Relaxed point defects in NaGeP (P63mc)

Each is one defect in a periodic cell, named by the atoms that it adds and removes. Nearby atoms may have rearranged, and its site needn't be the most stable one. Unless it was free, the lattice is the bulk crystal's, which may come from another functional.

P in place of one Na atom (Ge18Na17P19, charge -1, atomic moments summing to 0.5 μB), loosely relaxed in r2SCAN+rVV10:
54
Lattice="10.8965 0 0 5.4482 9.4366 0 0 0 11.1895" pbc="T T T"
Na 5.456 5.191 0.032
Na 14.592 8.448 0.035
Na 7.187 8.481 0.018
Na 10.893 8.458 0.029
Na 12.764 5.339 0.079
Na 9.019 5.37 0.056
Ge 1.812 3.12 2.28
Ge 8.999 3.14 2.318
Ge 10.875 6.35 2.323
Ge 5.448 9.396 2.33
Ge 7.257 0.005 2.426
Ge 5.458 3.108 2.371
Ge 3.643 6.292 2.356
Ge 7.257 6.313 2.38
Ge 9.102 9.426 2.403
P 10.87 2.101 3.412
P 12.689 5.23 3.45
P 3.647 2.102 3.545
P 5.448 5.234 3.522
P 9.094 5.241 3.497
P 7.206 2.08 3.622
P 7.271 8.398 3.559
P 10.907 8.374 3.589
P 14.532 8.363 3.551
Na 1.81 1.036 5.565
Na 5.439 1.016 5.632
Na 9.095 1.008 5.577
Na 3.637 4.193 5.576
Na 7.27 4.195 5.6
Na 10.911 4.155 5.568
Na 5.455 7.318 5.615
Na 9.103 7.305 5.616
Na 12.709 7.294 5.614
Ge 9.125 9.393 7.841
Ge 1.882 3.048 7.904
Ge 9.061 3.031 7.928
Ge 5.456 3.149 7.932
Ge 7.289 6.256 7.923
Ge 5.451 9.396 7.922
Ge 12.697 9.356 7.888
Ge 3.613 6.24 7.951
Ge 10.91 6.165 8.062
P 1.872 0.956 9.041
P 5.454 1.026 9.055
P 9.051 0.952 9.088
P 10.929 3.964 9.136
P 3.629 4.147 9.124
P 7.294 4.17 9.102
P 5.454 7.285 9.079
P 9.081 7.336 9.098
P 12.71 7.303 9.146
Na 3.486 2.073 11.181
Na 7.43 2.102 11.187
P 10.868 3.237 11.16

Na in place of one P atom (Ge18Na19P17, charge +2), relaxed in r2SCAN+rVV10:
54
Lattice="10.8965 0 0 5.4482 9.4366 0 0 0 11.1895" pbc="T T T"
Na 10.898 2.105 0.031
Na 10.894 8.386 0.023
Ge 5.456 8.851 2.12
Ge 2.085 3.329 2.209
Ge 8.869 3.332 2.226
Ge 3.599 0.015 2.343
Ge 7.287 0.009 2.306
Ge 10.891 6.29 2.344
Ge 5.397 3.181 2.39
Ge 3.672 6.331 2.412
Ge 7.247 6.314 2.416
P 7.366 2.09 3.52
P 10.901 8.42 3.494
P 3.522 2.083 3.591
P 5.451 5.249 3.599
P 9.108 5.231 3.564
P 12.674 5.212 3.556
P 7.238 8.465 3.598
P 14.548 8.533 3.586
Na 10.948 1.808 3.688
Na 5.458 1.054 5.613
Na 7.271 4.203 5.644
Na 9.109 7.351 5.623
Na 12.694 7.353 5.615
Na 3.625 4.198 5.653
Na 5.445 7.347 5.656
Na 10.896 4.38 5.784
Na 2.055 0.936 5.885
Na 8.852 0.963 5.876
Ge 10.898 0.039 7.943
Ge 5.453 3.124 7.93
Ge 7.294 6.307 7.911
Ge 14.515 6.308 7.897
Ge 9.089 3.151 7.971
Ge 12.701 3.153 7.955
Ge 10.901 6.314 7.975
Ge 9.13 9.416 8.012
Ge 12.675 9.424 8.009
P 5.451 7.344 9.04
P 1.818 1.057 9.109
P 9.078 1.054 9.119
P 3.638 4.214 9.064
P 7.252 4.216 9.078
P 10.895 4.198 9.115
P 9.089 7.326 9.136
P 12.717 7.322 9.123
P 5.449 1.065 9.163
Na 3.641 2.096 11.124
Na 9.075 5.283 11.139
Na 12.706 5.278 11.133
Na 7.307 8.343 11.077
Na 14.471 8.344 11.076
Na 7.223 2.101 11.153
Na 5.433 5.292 11.173

Na in place of one P atom (Ge18Na19P17, charge -2), loosely relaxed in r2SCAN+rVV10:
54
Lattice="10.8965 0 0 5.4482 9.4366 0 0 0 11.1895" pbc="T T T"
Na 3.571 2.133 0.124
Na 12.816 5.177 0.134
Na 10.905 8.381 0.123
Na 10.819 2.169 0.207
Na 5.607 5.223 0.152
Ge 8.361 3.596 1.889
Ge 5.575 9.188 2.112
Ge 7.311 0.016 2.353
Ge 5.398 3.146 2.394
Ge 10.953 6.224 2.42
Ge 7.366 6.337 2.418
Ge 14.565 6.377 2.402
Ge 3.623 0.029 2.458
Ge 12.675 3.139 2.521
Na 10.196 2.167 3.374
P 7.294 2.127 3.477
P 9.202 5.098 3.536
P 5.497 5.281 3.5
P 10.938 8.376 3.533
P 14.637 8.494 3.49
P 3.591 2.089 3.636
P 12.769 5.276 3.609
P 7.251 8.482 3.599
Na 7.323 4.176 5.541
Na 9.077 7.32 5.496
Na 5.42 1.048 5.558
Na 1.838 1.073 5.607
Na 3.69 4.198 5.575
Na 12.746 7.346 5.562
Na 5.474 7.357 5.566
Na 11.034 4.325 5.673
Na 8.86 0.879 5.788
Ge 3.634 0.01 7.918
Ge 1.865 3.117 7.934
Ge 5.495 3.119 7.897
Ge 9.123 3.098 7.91
Ge 7.317 6.273 7.853
Ge 10.93 6.303 7.937
Ge 14.521 6.282 7.908
Ge 5.472 9.429 7.927
Ge 12.682 9.392 8.014
P 5.49 7.284 9.032
P 1.819 1.034 9.129
P 9.102 1.017 9.12
P 5.416 1.051 9.137
P 3.688 4.183 9.087
P 7.306 4.197 9.051
P 10.935 4.169 9.089
P 9.094 7.344 9.071
P 12.727 7.294 9.168
Na 7.205 2.014 11.093
Na 9.185 5.344 11.082
Na 7.316 8.321 11.166
Na 14.63 8.294 11.183

Na in place of one P atom (Ge18Na19P17, charge +1, atomic moments summing to 0.5 μB), relaxed in r2SCAN+rVV10:
54
Lattice="10.8965 0 0 5.4482 9.4366 0 0 0 11.1895" pbc="T T T"
Na 5.474 5.308 0.049
Na 10.893 8.386 0.049
Na 10.876 2.073 0.098
Ge 5.463 8.837 2.059
Ge 2.052 3.334 2.24
Ge 8.844 3.353 2.196
Ge 7.282 0.017 2.326
Ge 3.595 0.023 2.354
Ge 5.449 3.165 2.408
Ge 7.306 6.318 2.439
Ge 10.903 6.276 2.379
Ge 14.554 6.339 2.419
P 7.369 2.094 3.532
P 10.894 8.421 3.505
Na 10.878 1.766 3.57
P 3.523 2.088 3.58
P 9.142 5.209 3.596
P 12.658 5.202 3.6
P 5.469 5.263 3.573
P 7.235 8.468 3.576
P 14.551 8.503 3.553
Na 5.453 1.056 5.592
Na 3.634 4.202 5.625
Na 7.282 4.206 5.619
Na 9.098 7.348 5.595
Na 12.698 7.346 5.599
Na 5.45 7.365 5.622
Na 2.033 0.953 5.844
Na 8.848 0.959 5.846
Na 10.888 4.357 5.771
Ge 10.895 0.046 7.947
Ge 5.45 3.13 7.92
Ge 7.296 6.31 7.889
Ge 14.518 6.307 7.893
Ge 9.088 3.144 7.968
Ge 12.708 3.156 7.96
Ge 10.901 6.304 7.973
Ge 9.118 9.425 8.007
Ge 12.673 9.424 8.01
P 5.458 7.341 9.032
P 1.814 1.063 9.126
P 9.071 1.052 9.131
P 3.645 4.22 9.075
P 7.247 4.226 9.067
P 10.894 4.189 9.13
P 9.088 7.327 9.13
P 12.717 7.32 9.125
P 5.443 1.072 9.163
Na 7.322 8.333 11.095
Na 14.474 8.338 11.094
Na 3.65 2.121 11.165
Na 7.222 2.133 11.169
Na 9.06 5.286 11.159
Na 12.712 5.281 11.164

Na in place of one P atom (Ge18Na19P17, charge -1, atomic moments summing to 0.5 μB), relaxed in r2SCAN+rVV10:
54
Lattice="10.8965 0 0 5.4482 9.4366 0 0 0 11.1895" pbc="T T T"
Na 3.615 2.112 0.09
Na 5.616 5.233 0.135
Na 12.805 5.195 0.095
Na 10.904 8.379 0.106
Na 10.804 2.139 0.174
Ge 8.359 3.586 1.907
Ge 5.554 9.132 2.148
Ge 7.309 0.015 2.352
Ge 1.877 3.155 2.41
Ge 5.445 3.151 2.395
Ge 10.938 6.228 2.39
Ge 7.351 6.334 2.426
Ge 14.569 6.364 2.402
Ge 3.627 0.025 2.451
Na 10.252 2.185 3.36
P 7.32 2.112 3.5
P 9.186 5.125 3.537
P 5.492 5.279 3.515
P 10.937 8.366 3.523
P 14.616 8.5 3.518
P 3.578 2.089 3.632
P 12.731 5.226 3.575
P 7.266 8.479 3.625
Na 9.077 7.325 5.522
Na 5.413 1.041 5.556
Na 3.68 4.196 5.577
Na 7.32 4.193 5.55
Na 12.748 7.328 5.557
Na 5.481 7.357 5.578
Na 1.86 1.06 5.656
Na 10.996 4.353 5.706
Na 8.875 0.903 5.805
Ge 0.015 0.01 7.926
Ge 3.629 0.008 7.932
Ge 1.85 3.132 7.945
Ge 5.486 3.119 7.892
Ge 9.132 3.105 7.936
Ge 3.635 6.282 7.907
Ge 7.318 6.278 7.855
Ge 10.925 6.297 7.959
Ge 12.68 9.388 8.004
P 7.293 4.197 9.043
P 5.491 7.302 9.028
P 1.811 1.046 9.128
P 9.09 1.014 9.122
P 5.422 1.053 9.126
P 3.685 4.185 9.081
P 10.93 4.173 9.115
P 9.091 7.346 9.084
P 12.733 7.296 9.159
Na 7.207 2.018 11.091
Na 9.159 5.338 11.085
Na 7.317 8.323 11.164
Na 14.589 8.303 11.176

Ge in place of one Na atom (Ge19Na17P18, charge +1), relaxed in r2SCAN+rVV10:
54
Lattice="10.8965 0 0 5.4482 9.4366 0 0 0 11.1895" pbc="T T T"
Na 3.638 2.099 0.021
Na 7.26 2.096 0.01
Ge 10.893 2.132 0.044
Na 9.078 5.25 0.007
Na 12.714 5.252 0.01
Na 7.261 8.376 0.02
Na 14.533 8.379 0.022
Ge 9.141 3.102 2.339
Ge 12.625 3.109 2.329
Ge 5.45 3.174 2.286
Ge 3.656 6.265 2.299
Ge 7.245 6.273 2.31
Ge 10.892 6.319 2.299
Ge 9.11 9.397 2.312
Ge 12.684 9.41 2.314
Ge 10.895 0.06 2.351
P 3.616 2.095 3.408
P 7.268 2.092 3.44
P 12.705 5.232 3.437
P 14.523 8.386 3.449
P 5.449 5.237 3.505
P 9.09 5.234 3.451
P 7.273 8.388 3.462
P 10.899 8.38 3.531
P 10.89 2.095 3.583
Na 1.836 1.044 5.623
Na 9.058 1.037 5.621
Na 5.432 1.07 5.6
Na 3.633 4.194 5.578
Na 7.273 4.204 5.587
Na 10.906 4.213 5.624
Na 5.46 7.34 5.592
Na 9.075 7.337 5.619
Na 12.733 7.329 5.617
Ge 5.461 3.159 7.936
Ge 3.641 6.297 7.934
Ge 7.282 6.297 7.933
Ge 3.607 0.037 8.018
Ge 7.266 0.008 8.011
Ge 10.901 0.012 7.975
Ge 1.832 3.137 7.972
Ge 9.086 3.13 7.972
Ge 10.911 6.267 8.026
P 5.446 1.079 9.13
P 3.643 4.205 9.11
P 7.268 4.208 9.11
P 5.458 7.337 9.104
P 9.078 7.344 9.128
P 12.731 7.331 9.134
P 1.765 1.083 9.202
P 9.122 1.065 9.186
P 10.904 4.127 9.182
Na 5.449 5.241 11.167
Na 10.896 8.388 11.171

P in place of one Ge atom (Ge39Na40P41, charge +1), relaxed in r2SCAN+rVV10:
120
Lattice="7.2643 -12.5822 0 -9.0804 -3.1455 -11.1895 9.0804 -3.1455 -11.1895" pbc="T T T"
Ge 5.429 -15.752 -20.07
Ge 1.784 -9.436 -20.067
Ge 3.622 -12.584 -20.033
P 0.005 -6.283 -19.918
P 7.267 -16.865 -18.914
P 5.47 -13.654 -18.878
P 3.623 -10.451 -18.877
P 1.738 -7.285 -18.914
Na 3.629 -14.674 -16.768
Na 7.268 -14.675 -16.759
Na 1.825 -11.548 -16.77
Na 5.461 -11.534 -16.781
Na 3.635 -8.387 -16.761
Na 0.007 -8.419 -16.728
Na -1.84 -5.227 -16.732
Na 1.844 -5.224 -16.727
Ge 3.642 -12.577 -14.454
Ge 10.9 -12.579 -14.452
Ge 5.451 -9.434 -14.452
Ge 9.084 -9.435 -14.458
Ge 1.815 -15.729 -14.442
Ge 5.459 -15.726 -14.445
Ge 9.078 -15.727 -14.444
Ge 12.718 -15.727 -14.443
Ge 0.002 -12.584 -14.441
Ge 7.271 -12.579 -14.448
Ge -1.815 -9.434 -14.442
Ge 1.822 -9.431 -14.446
Ge -3.627 -6.293 -14.441
Ge 0.005 -6.291 -14.443
Ge 3.636 -6.294 -14.44
Ge 7.272 -6.29 -14.443
P -0.004 -14.684 -13.27
P 3.639 -14.68 -13.288
P 7.267 -14.679 -13.274
P 10.895 -14.681 -13.284
P -1.814 -11.533 -13.276
P 1.822 -11.533 -13.286
P 5.453 -11.532 -13.283
P 9.085 -11.532 -13.285
P -3.631 -8.39 -13.277
P 0.003 -8.389 -13.277
P 3.635 -8.391 -13.275
P 7.268 -8.393 -13.284
P -5.443 -5.246 -13.275
P -1.811 -5.245 -13.279
P 1.818 -5.245 -13.276
P 5.451 -5.246 -13.277
Na -1.824 -13.62 -11.195
Na 1.842 -13.62 -11.22
Na 5.443 -13.623 -11.191
Na 9.069 -13.62 -11.191
Na 12.697 -13.62 -11.22
Na -3.64 -10.467 -11.193
Na -0.003 -10.471 -11.194
Na 3.635 -10.479 -11.189
Na 7.26 -10.485 -11.191
Na 10.882 -10.484 -11.192
Na 9.092 -7.368 -11.221
Na -5.445 -7.344 -11.193
Na -1.819 -7.333 -11.189
Na 1.803 -7.339 -11.184
Na 5.446 -7.346 -11.198
Na -7.266 -4.194 -11.192
Na -3.619 -4.196 -11.197
Na -0.01 -4.197 -11.183
Na 3.615 -4.192 -11.192
Na 7.258 -4.198 -11.194
Ge 0.02 -12.608 -8.881
Ge 3.653 -12.566 -8.855
Ge 7.269 -12.581 -8.857
Ge 10.899 -12.578 -8.859
Ge 1.814 -9.453 -8.853
Ge -1.814 -9.439 -8.864
Ge 5.472 -9.411 -8.851
Ge 9.087 -9.436 -8.855
Ge -3.635 -6.286 -8.865
Ge 0 -6.292 -8.856
Ge 3.64 -6.298 -8.866
Ge 7.31 -6.285 -8.88
Ge -5.458 -3.109 -8.879
Ge -1.827 -3.134 -8.851
Ge 1.832 -3.132 -8.852
Ge 5.47 -3.116 -8.88
P 1.829 -13.617 -7.683
P 5.456 -13.625 -7.682
P 9.09 -13.622 -7.685
P 12.714 -13.63 -7.681
P -0.02 -10.521 -7.688
P 3.65 -10.465 -7.685
P 7.276 -10.482 -7.686
P 10.896 -10.488 -7.68
P -1.821 -7.342 -7.69
P 1.819 -7.347 -7.69
P 5.483 -7.289 -7.688
P 9.086 -7.339 -7.677
P -3.669 -4.195 -7.69
P 0.005 -4.195 -7.688
P 3.676 -4.202 -7.693
P 7.361 -4.139 -7.724
Na 1.835 -11.52 -5.582
Na 5.458 -11.535 -5.589
Na 9.085 -11.536 -5.585
Na 0.005 -8.391 -5.591
Na 3.645 -8.379 -5.591
Na 7.264 -8.405 -5.579
Na 1.824 -5.252 -5.593
Na -1.814 -5.246 -5.59
Na 5.464 -5.231 -5.569
Na -3.615 -2.099 -5.582
Na 0.012 -2.102 -5.591
Na 3.621 -2.101 -5.58
Ge 7.269 -12.582 -3.262
Ge 5.453 -9.44 -3.251
Ge 3.638 -6.29 -3.264
Ge 1.821 -3.145 -3.253
P 5.458 -11.542 -2.082
P 3.634 -8.387 -2.093
P 1.822 -5.249 -2.096
P 0.005 -2.092 -2.083

One Na vacancy (Ge40Na39P40, charge -1), relaxed in r2SCAN+rVV10:
119
Lattice="7.2643 -12.5822 0 -9.0804 -3.1455 -11.1895 9.0804 -3.1455 -11.1895" pbc="T T T"
Ge 5.452 -15.726 -20.056
Ge 0.001 -6.285 -20.059
Ge 3.646 -12.582 -20.032
Ge 1.818 -9.418 -20.031
P 7.266 -16.775 -18.893
P 3.631 -10.483 -18.863
P 5.447 -13.628 -18.843
P 1.819 -7.337 -18.845
Na 3.631 -14.688 -16.772
Na 7.266 -14.698 -16.776
Na 1.806 -11.539 -16.768
Na 5.45 -11.54 -16.772
Na -0.008 -8.385 -16.772
Na 3.628 -8.383 -16.771
Na -1.807 -5.242 -16.777
Na 1.802 -5.239 -16.774
Ge 1.809 -15.728 -14.473
Ge 12.718 -15.721 -14.475
Ge -1.821 -9.444 -14.471
Ge 5.445 -15.731 -14.432
Ge 9.083 -15.729 -14.431
Ge -0.009 -12.59 -14.446
Ge 3.632 -12.583 -14.443
Ge 7.266 -12.588 -14.435
Ge 10.898 -12.582 -14.444
Ge 1.816 -9.437 -14.441
Ge 5.44 -9.439 -14.439
Ge 9.079 -9.436 -14.442
Ge -3.635 -6.296 -14.433
Ge 0 -6.297 -14.429
Ge 3.636 -6.285 -14.432
Ge 7.266 -6.292 -14.446
P 0.007 -14.687 -13.287
P 3.618 -14.684 -13.279
P 7.263 -14.685 -13.26
P 10.908 -14.681 -13.278
P -1.814 -11.53 -13.286
P 1.814 -11.539 -13.281
P 5.448 -11.539 -13.271
P 9.08 -11.535 -13.272
P -3.631 -8.404 -13.273
P -0.009 -8.406 -13.276
P 3.63 -8.389 -13.266
P 7.259 -8.394 -13.274
P -5.456 -5.238 -13.276
P -1.818 -5.25 -13.261
P 1.816 -5.247 -13.258
P 5.458 -5.232 -13.281
Na 1.71 -13.63 -11.181
Na 5.423 -13.631 -11.179
Na 9.095 -13.631 -11.178
Na 12.825 -13.63 -11.182
Na -3.58 -10.588 -11.18
Na -0.055 -10.579 -11.177
Na 3.608 -10.495 -11.176
Na 7.252 -10.485 -11.179
Na 10.906 -10.497 -11.175
Na -1.824 -7.367 -11.168
Na 1.797 -7.359 -11.174
Na -5.459 -7.339 -11.179
Na 5.446 -7.317 -11.182
Na 9.071 -7.317 -11.181
Na -3.655 -4.186 -11.174
Na -0.01 -4.197 -11.17
Na 3.647 -4.184 -11.174
Na -7.319 -4.106 -11.181
Na 7.317 -4.102 -11.184
Ge -0.004 -12.58 -8.868
Ge 7.265 -12.581 -8.854
Ge 5.444 -9.431 -8.855
Ge 9.081 -9.429 -8.854
Ge 3.617 -12.589 -8.842
Ge 10.91 -12.587 -8.842
Ge -1.818 -9.442 -8.825
Ge 1.799 -9.44 -8.839
Ge -3.634 -6.289 -8.841
Ge -0.001 -6.289 -8.838
Ge 3.628 -6.289 -8.848
Ge 7.261 -6.272 -8.844
Ge -5.454 -3.14 -8.83
Ge -1.817 -3.142 -8.845
Ge 1.815 -3.141 -8.846
Ge 5.452 -3.137 -8.836
P 1.815 -13.632 -7.657
P 5.452 -13.626 -7.682
P 9.08 -13.626 -7.681
P 12.714 -13.63 -7.659
P 0 -10.482 -7.652
P 3.633 -10.483 -7.684
P 7.264 -10.481 -7.687
P 10.897 -10.48 -7.683
P -1.816 -7.334 -7.671
P 1.819 -7.338 -7.674
P 5.447 -7.339 -7.683
P 9.08 -7.334 -7.683
P -3.626 -4.193 -7.674
P 0.001 -4.189 -7.675
P 3.631 -4.193 -7.68
P 7.261 -4.188 -7.662
Na 1.818 -11.543 -5.586
Na 5.452 -11.533 -5.587
Na 9.08 -11.532 -5.584
Na 0.003 -8.395 -5.584
Na 3.645 -8.398 -5.584
Na 7.268 -8.392 -5.584
Na -1.817 -5.244 -5.583
Na 1.824 -5.243 -5.586
Na 5.455 -5.241 -5.588
Na -3.638 -2.092 -5.587
Na 0.001 -2.087 -5.581
Na 3.64 -2.098 -5.588
Ge 7.265 -12.569 -3.26
Ge 5.46 -9.441 -3.257
Ge 3.632 -6.292 -3.253
Ge 1.817 -3.149 -3.254
P 5.441 -11.54 -2.101
P 3.633 -8.393 -2.094
P 1.813 -5.249 -2.083
P 0 -2.097 -2.097

Ge in place of one P atom (Ge41Na40P39, charge -1), relaxed in r2SCAN+rVV10:
120
Lattice="7.2643 -12.5822 0 -9.0804 -3.1455 -11.1895 9.0804 -3.1455 -11.1895" pbc="T T T"
Ge 5.397 -15.69 -20.069
Ge -0.001 -6.344 -20.069
Ge 3.642 -12.552 -20.032
Ge 1.843 -9.438 -20.033
P 5.435 -13.608 -18.885
P 1.823 -7.359 -18.887
Ge 7.268 -16.766 -18.833
P 3.636 -10.48 -18.838
Na 3.65 -14.688 -16.79
Na 7.267 -14.661 -16.774
Na 1.822 -11.534 -16.778
Na 5.457 -11.542 -16.785
Na 0 -8.37 -16.789
Na 3.628 -8.381 -16.784
Na -1.813 -5.244 -16.783
Na 1.826 -5.246 -16.782
Ge 1.814 -15.722 -14.433
Ge 5.436 -15.725 -14.433
Ge 9.095 -15.716 -14.432
Ge 12.719 -15.719 -14.432
Ge 0.001 -12.585 -14.438
Ge 3.64 -12.593 -14.448
Ge 7.268 -12.579 -14.437
Ge 10.897 -12.59 -14.443
Ge -1.812 -9.443 -14.433
Ge 1.811 -9.427 -14.448
Ge 5.449 -9.436 -14.448
Ge 9.08 -9.437 -14.447
Ge -3.628 -6.292 -14.435
Ge 0.001 -6.304 -14.43
Ge 3.639 -6.287 -14.438
Ge 7.262 -6.294 -14.449
P -0.005 -14.681 -13.263
P 3.623 -14.679 -13.253
P 7.263 -14.679 -13.269
P -1.815 -11.544 -13.263
P 1.827 -11.532 -13.29
P 5.447 -11.535 -13.274
P 9.085 -11.533 -13.272
P -3.633 -8.395 -13.27
P -0.001 -8.404 -13.252
P 3.633 -8.392 -13.275
P 7.264 -8.392 -13.275
P -5.45 -5.246 -13.271
P -1.817 -5.247 -13.261
P 1.821 -5.243 -13.269
P 5.455 -5.242 -13.268
P 10.91 -14.676 -13.25
Na 1.808 -13.605 -11.168
Na 5.438 -13.628 -11.172
Na 9.075 -13.63 -11.171
Na 12.732 -13.59 -11.167
Na -3.651 -10.5 -11.171
Na 0.018 -10.508 -11.166
Na 3.617 -10.492 -11.168
Na 7.254 -10.49 -11.169
Na 10.904 -10.491 -11.162
Na -1.826 -7.351 -11.159
Na -5.459 -7.345 -11.169
Na 1.813 -7.338 -11.17
Na 5.438 -7.34 -11.169
Na 9.078 -7.325 -11.166
Na -7.289 -4.204 -11.168
Na -3.644 -4.198 -11.161
Na -0.005 -4.197 -11.166
Na 3.635 -4.191 -11.163
Na 7.293 -4.2 -11.166
Na -1.809 -13.633 -11.093
Ge 3.651 -12.601 -8.852
Ge 0.062 -12.543 -8.876
Ge -1.814 -9.434 -8.852
Ge -5.449 -3.145 -8.853
Ge 5.458 -3.126 -8.856
Ge 7.268 -12.59 -8.839
Ge 10.873 -12.591 -8.847
Ge 1.823 -9.4 -8.848
Ge 5.437 -9.439 -8.842
Ge 9.078 -9.429 -8.847
Ge -3.637 -6.293 -8.83
Ge 0.008 -6.289 -8.841
Ge 3.637 -6.275 -8.837
Ge 7.238 -6.304 -8.845
Ge -1.809 -3.133 -8.839
Ge 1.816 -3.136 -8.838
P 1.848 -13.627 -7.698
P 5.466 -13.624 -7.664
P 9.068 -13.629 -7.66
P 12.688 -13.611 -7.698
P 0.028 -10.454 -7.697
P 3.627 -10.497 -7.687
P 7.263 -10.485 -7.68
P 10.9 -10.479 -7.687
P 5.432 -7.356 -7.664
P -1.806 -7.337 -7.677
P 1.832 -7.311 -7.665
P 9.085 -7.331 -7.686
P -3.625 -4.186 -7.679
P 0.004 -4.193 -7.675
P 3.648 -4.174 -7.68
P 7.257 -4.217 -7.698
Na 1.804 -11.55 -5.6
Na 5.449 -11.531 -5.588
Na 9.087 -11.532 -5.59
Na 0.009 -8.392 -5.595
Na 3.632 -8.405 -5.587
Na 7.271 -8.388 -5.591
Na -1.81 -5.244 -5.594
Na 1.83 -5.238 -5.594
Na 5.46 -5.24 -5.595
Na -3.629 -2.092 -5.593
Na 0 -2.099 -5.582
Na 3.648 -2.092 -5.592
Ge 7.266 -12.575 -3.253
Ge 3.635 -6.282 -3.267
Ge 1.825 -3.149 -3.263
Ge 5.454 -9.441 -3.25
P 5.457 -11.534 -2.071
P 3.63 -8.38 -2.101
P 1.815 -5.247 -2.09
P 0.003 -2.105 -2.101
